Relaxed structures: Fd-3m MgAl2O4(110) on Pnma SrHfO3(001)

1 cell of MgAl2O4(110) on 1 of SrHfO3(001), with [1-10] along [100]; the film is strained by +1.4% and +1.1% in the plane and −0.5% along its normal. The learned potential PET-MAD placed the film on the substrate, for up to three pairs of terminations. DFT then relaxed up to 6 Å on each side of the interface, with the rest of the substrate held and the rest of the film rigid, and the same atoms of each slab alone.

The interface (28 Al, 14 Hf, 14 Mg, 98 O and 14 Sr atoms), relaxed in r2SCAN+rVV10:
168
Lattice="5.779 0 0 0 8.1463 0 0 0 53.76" pbc="T T F"
O 1.903 0.051 6.973
O 1.902 4.026 6.974
O 5.577 6.112 7.504
Sr 3.018 6.114 7.679
Sr 3.037 2.041 7.836
O 5.605 2.039 7.923
Hf 0.235 4.12 7.935
Hf 0.235 8.103 7.934
O 4.115 4.258 9.091
O 4.116 7.964 9.091
O 1.126 4.311 9.663
O 1.126 7.907 9.661
O 2.74 2.038 10.364
Hf 2.921 0.008 10.736
Hf 2.921 4.067 10.737
Sr 0.147 2.038 10.795
Sr 5.608 6.111 10.782
O 2.985 6.111 11.126
O 4.516 0.291 12.025
O 4.516 3.782 12.025
O 1.627 0.291 12.389
O 1.627 3.782 12.389
O 0.079 6.11 13.255
Hf 0 0 13.647
Sr 3.031 2.037 13.617
Hf 0 4.073 13.647
Sr 2.748 6.11 13.677
O 5.7 2.037 14.04
O 4.152 4.364 14.906
O 4.152 7.855 14.906
O 1.263 4.364 15.269
O 1.263 7.855 15.269
O 2.81 2.037 16.135
Hf 2.889 0 16.528
Hf 2.889 4.073 16.528
Sr 5.638 6.11 16.498
Sr 0.141 2.037 16.558
O 2.969 6.11 16.921
O 4.516 0.291 17.786
O 4.516 3.782 17.786
O 1.627 0.291 18.15
O 1.627 3.782 18.15
O 0.079 6.11 19.016
Hf 0 0 19.409
Sr 3.031 2.037 19.379
Hf 0 4.073 19.409
Sr 2.748 6.11 19.439
O 5.7 2.037 19.801
O 4.152 4.364 20.667
O 4.152 7.855 20.667
O 1.266 4.396 21.035
O 1.281 7.821 21.002
O 2.719 2.05 21.986
Sr 0.156 2.04 22.294
Hf 2.874 4.132 22.309
Sr 5.663 6.131 22.269
Hf 2.881 8.103 22.295
O 3.125 6.112 22.675
O 4.521 0.402 23.483
O 4.479 3.664 23.584
O 1.568 0.089 23.856
O 1.579 4.014 23.935
Sr 3.009 2.026 24.92
O 5.533 6.09 24.916
Hf 5.692 4.092 25.147
Hf 5.683 8.088 25.107
O 0.299 2.025 25.366
Sr 2.952 6.178 25.807
O 4.035 0.196 26.271
O 4.1 3.943 26.557
O 1.121 0.065 26.787
O 0.974 3.924 26.954
Al 0.809 1.835 27.072
Mg 3.747 0.88 28.087
O 2.197 2.114 28.189
Al 5.155 4.069 28.164
O 2.404 5.855 28.227
O 5.327 2.076 28.282
Al 2.237 4.036 28.31
O 5.099 5.878 28.306
Mg 0.844 6.995 28.287
O 3.724 4.067 29.394
O 0.831 3.844 29.517
Al 3.749 6.059 29.529
Al 0.816 1.977 29.718
O 3.721 7.974 29.737
O 0.833 0.071 29.791
Mg 3.722 2.979 31.023
Mg 0.823 5.059 31.045
O 2.442 6.157 31.023
Al 2.283 8.064 31.039
Al 5.158 8.064 31.048
O 5.311 1.847 31.075
O 2.124 1.852 31.057
O 4.997 6.162 31.052
O 0.828 0.044 32.313
O 3.718 7.959 32.312
Al 0.828 1.965 32.46
Al 3.718 6.038 32.46
O 0.829 3.886 32.608
O 3.717 4.116 32.607
Mg 3.716 0.963 33.877
O 2.116 2.085 33.877
O 5.318 2.084 33.878
Al 2.273 4.002 33.878
Al 5.162 4.001 33.877
O 2.43 5.919 33.876
O 5.006 5.917 33.877
Mg 0.829 7.039 33.878
O 0.829 3.886 35.146
O 3.717 4.117 35.148
Al 0.828 1.965 35.295
Al 3.717 6.038 35.295
O 0.828 0.043 35.442
O 3.719 7.959 35.443
O 2.117 1.844 36.712
O 5.32 1.846 36.711
Mg 3.719 2.966 36.712
Mg 0.827 5.036 36.712
O 2.429 6.157 36.713
O 5.005 6.158 36.712
Al 2.273 8.074 36.712
Al 5.163 8.075 36.712
O 0.828 0.044 37.983
O 3.718 7.959 37.981
Al 0.828 1.965 38.129
Al 3.718 6.038 38.129
O 0.829 3.886 38.278
O 3.717 4.116 38.277
Mg 3.716 0.963 39.546
O 2.116 2.085 39.547
O 5.318 2.084 39.548
Al 2.273 4.002 39.547
Al 5.162 4.001 39.547
O 2.43 5.919 39.546
O 5.006 5.917 39.547
Mg 0.829 7.039 39.547
O 0.829 3.886 40.816
O 3.717 4.117 40.817
Al 0.828 1.965 40.964
Al 3.717 6.038 40.964
O 0.828 0.043 41.111
O 3.719 7.959 41.113
O 2.131 1.838 42.348
Mg 0.828 5.121 42.325
O 5.304 1.836 42.352
Mg 3.719 2.99 42.401
O 2.451 6.162 42.371
O 4.985 6.164 42.373
Al 2.272 8.045 42.383
Al 5.164 8.046 42.384
O 0.83 0.059 43.679
Al 0.827 1.938 43.679
O 3.718 7.97 43.678
O 0.823 3.842 43.781
Al 3.723 6.087 43.931
O 3.724 4.086 44.071
Al 2.137 4.118 45.043
O 2.189 2.178 45.117
O 5.246 2.16 45.145
Al 5.303 4.118 45.056
O 2.333 5.881 45.122
O 5.108 5.885 45.133
Mg 3.705 1.006 45.162
Mg 0.838 7.095 45.469
Al 0.841 2 46.326
O 0.835 3.816 46.394
O 0.895 0.385 46.799

The strained slab of Fd-3m MgAl2O4(110) alone (28 Al, 14 Mg and 56 O atoms), relaxed in r2SCAN+rVV10:
98
Lattice="5.779 0 0 0 8.1463 0 0 0 33.6" pbc="T T F"
O 1.678 0.443 6.809
O 0.908 3.801 7.013
Al 0.999 1.996 7.139
Mg 0.951 7.116 7.986
Mg 3.502 0.889 8.059
O 5.259 2.018 8.111
O 5.162 5.924 8.219
Al 5.332 4.139 8.289
O 2.385 5.876 8.303
Al 2.166 4.135 8.417
O 2.214 2.272 8.461
O 3.796 4.108 9.32
Al 3.782 6.107 9.466
O 0.774 3.865 9.619
O 0.847 0.068 9.733
Al 0.833 1.952 9.741
O 3.721 7.991 9.699
O 5.304 1.841 11.04
Mg 3.721 2.988 10.981
O 2.46 6.162 11.031
O 4.992 6.181 11.013
Al 2.282 8.052 11.022
Al 5.161 8.066 11.008
O 2.125 1.848 11.085
Mg 0.827 5.13 11.092
O 0.829 0.046 12.294
O 3.719 7.961 12.292
Al 0.828 1.967 12.441
Al 3.719 6.04 12.441
O 0.83 3.888 12.589
O 3.718 4.119 12.588
Mg 3.717 0.965 13.858
O 2.116 2.087 13.858
O 5.319 2.087 13.859
Al 2.274 4.004 13.858
Al 5.163 4.003 13.858
O 2.431 5.921 13.857
O 5.007 5.919 13.858
Mg 0.83 7.041 13.858
O 0.829 3.888 15.127
O 3.718 4.119 15.129
Al 0.829 1.967 15.275
Al 3.718 6.04 15.275
O 0.828 0.045 15.423
O 3.719 7.961 15.424
O 2.117 1.846 16.693
O 5.321 1.848 16.692
Mg 3.719 2.968 16.693
Mg 0.827 5.038 16.692
O 2.429 6.16 16.694
O 5.006 6.161 16.693
Al 2.273 8.076 16.693
Al 5.163 8.077 16.693
O 0.829 0.046 17.963
O 3.719 7.961 17.962
Al 0.828 1.967 18.11
Al 3.719 6.04 18.11
O 0.83 3.888 18.259
O 3.718 4.119 18.257
Mg 3.717 0.965 19.527
O 2.116 2.087 19.527
O 5.319 2.087 19.529
Al 2.274 4.004 19.528
Al 5.163 4.003 19.527
O 2.431 5.921 19.526
O 5.007 5.919 19.527
Mg 0.83 7.041 19.528
O 0.829 3.888 20.796
O 3.718 4.119 20.798
Al 0.829 1.967 20.945
Al 3.718 6.04 20.945
O 0.828 0.045 21.092
O 3.719 7.961 21.093
O 2.131 1.84 22.329
O 5.305 1.838 22.333
Mg 0.828 5.123 22.306
Mg 3.72 2.992 22.381
O 2.451 6.165 22.352
O 4.986 6.166 22.354
Al 2.273 8.048 22.364
Al 5.165 8.049 22.365
O 0.83 0.061 23.659
Al 0.828 1.94 23.659
O 3.718 7.972 23.658
O 0.824 3.845 23.762
Al 3.724 6.089 23.912
O 3.724 4.088 24.052
Al 2.138 4.12 25.024
Al 5.303 4.12 25.036
Mg 3.705 1.008 25.143
O 2.189 2.18 25.097
O 5.247 2.162 25.125
O 2.334 5.883 25.102
O 5.109 5.887 25.113
Mg 0.839 7.097 25.45
Al 0.842 2.002 26.306
O 0.836 3.819 26.375
O 0.895 0.388 26.78

The interface (28 Al, 14 Hf, 14 Mg, 98 O and 14 Sr atoms), relaxed in r2SCAN+rVV10:
168
Lattice="5.779 0 0 0 8.1463 0 0 0 53.76" pbc="T T F"
O 3.834 0.053 6.896
O 1.865 3.99 7.007
O 0.08 6.12 7.595
Sr 2.809 6.144 7.824
Sr 2.91 2.06 7.925
Hf 5.471 8.093 7.929
Hf 0.217 4.112 8.011
O 5.69 2.034 8.088
O 4.085 4.314 9.114
O 1.469 7.964 9.317
O 4.405 7.778 9.511
O 1.128 4.251 9.737
O 2.846 2.035 10.458
Hf 2.866 0.001 10.83
Sr 0.105 2.029 10.825
Hf 2.93 4.072 10.817
Sr 5.72 6.144 10.84
O 2.874 6.103 11.221
O 4.516 0.291 12.099
O 4.516 3.782 12.099
O 1.627 0.291 12.463
O 1.627 3.782 12.463
O 0.079 6.11 13.328
Hf 0 0 13.721
Sr 3.031 2.037 13.691
Hf 0 4.073 13.721
Sr 2.748 6.11 13.751
O 5.7 2.037 14.114
O 4.152 4.364 14.98
O 4.152 7.855 14.98
O 1.263 4.364 15.343
O 1.263 7.855 15.343
O 2.81 2.037 16.209
Hf 2.889 0 16.602
Sr 0.141 2.037 16.632
Hf 2.889 4.073 16.602
Sr 5.638 6.11 16.572
O 2.969 6.11 16.995
O 4.516 0.291 17.86
O 4.516 3.782 17.86
O 1.627 0.291 18.224
O 1.627 3.782 18.224
O 0.079 6.11 19.09
Hf 0 0 19.483
Sr 3.031 2.037 19.453
Hf 0 4.073 19.483
Sr 2.748 6.11 19.512
O 5.7 2.037 19.875
O 4.152 4.364 20.741
O 4.152 7.855 20.741
O 1.268 4.165 21.126
O 1.28 8.04 21.094
O 3.165 2.047 22.085
Sr 0.001 6.118 22.227
Hf 2.901 0.011 22.392
Sr 0.082 2.011 22.382
Hf 2.897 4.066 22.397
O 2.592 6.108 22.583
O 4.608 7.862 23.53
O 4.573 4.402 23.628
O 1.682 0.378 24.002
O 1.711 3.752 24.099
Sr 3.088 6.074 25.038
O 5.386 2.061 25.071
Hf 5.749 0.097 25.182
Hf 5.768 4.018 25.216
O 0.469 6.127 25.345
Sr 2.99 1.953 25.925
O 4.109 7.898 26.344
O 4.174 4.256 26.616
O 1.161 8.087 26.872
O 1.018 4.252 27.032
Al 0.855 6.31 27.12
Al 5.183 4.104 28.234
Mg 3.787 7.268 28.168
O 2.421 2.313 28.323
O 2.23 6.046 28.27
O 5.373 6.087 28.344
Mg 0.863 1.165 28.365
O 5.121 2.292 28.375
Al 2.256 4.13 28.409
O 3.755 4.103 29.47
Al 3.779 2.107 29.609
O 0.853 4.322 29.6
O 3.754 0.191 29.812
Al 0.849 6.193 29.786
O 0.864 8.097 29.87
Al 2.315 0.101 31.116
Al 5.189 0.101 31.125
O 2.475 2.009 31.103
O 5.028 2.003 31.127
Mg 0.854 3.105 31.125
Mg 3.756 5.189 31.102
O 2.156 6.314 31.132
O 5.343 6.32 31.148
O 3.75 0.206 32.388
O 0.86 8.121 32.389
Al 3.75 2.128 32.536
Al 0.86 6.201 32.536
O 3.749 4.049 32.684
O 0.861 4.28 32.685
Mg 0.861 1.126 33.954
O 2.463 2.246 33.953
O 5.039 2.248 33.954
Al 2.305 4.163 33.954
Al 5.194 4.165 33.954
O 2.148 6.08 33.954
O 5.35 6.081 33.955
Mg 3.748 7.203 33.953
O 3.75 4.048 35.224
O 0.861 4.279 35.222
Al 3.75 2.127 35.371
Al 0.861 6.201 35.371
O 3.751 0.206 35.52
O 0.86 8.122 35.518
Al 2.305 0.091 36.788
Al 5.195 0.09 36.789
O 2.461 2.008 36.789
O 5.037 2.007 36.788
Mg 0.859 3.13 36.788
Mg 3.751 5.199 36.789
O 2.149 6.321 36.788
O 5.352 6.319 36.787
O 3.75 0.206 38.057
O 0.86 8.121 38.059
Al 3.75 2.128 38.206
Al 0.86 6.201 38.206
O 3.749 4.049 38.353
O 0.861 4.28 38.354
Mg 0.861 1.126 39.623
O 2.463 2.246 39.622
O 5.039 2.248 39.623
Al 2.305 4.163 39.623
Al 5.194 4.165 39.623
O 2.148 6.08 39.623
O 5.35 6.081 39.624
Mg 3.748 7.203 39.623
O 3.75 4.048 40.894
O 0.861 4.279 40.892
Al 3.75 2.127 41.041
Al 0.861 6.201 41.04
O 3.751 0.206 41.189
O 0.86 8.122 41.188
O 2.483 2.003 42.448
O 5.017 2.001 42.449
Mg 0.86 3.044 42.401
O 2.163 6.328 42.425
O 5.336 6.329 42.428
Al 2.304 0.12 42.459
Al 5.196 0.119 42.46
Mg 3.751 5.175 42.477
O 3.75 0.195 43.754
Al 0.86 6.227 43.755
O 0.862 8.106 43.755
O 0.855 4.323 43.857
Al 3.755 2.079 44.007
O 3.756 4.08 44.148
Al 2.169 4.048 45.119
Al 5.335 4.048 45.132
O 2.365 2.284 45.198
O 5.141 2.28 45.209
O 2.221 5.987 45.193
O 5.278 6.005 45.221
Mg 3.737 7.16 45.239
Mg 0.87 1.071 45.545
Al 0.873 6.166 46.402
O 0.867 4.349 46.47
O 0.927 7.78 46.875
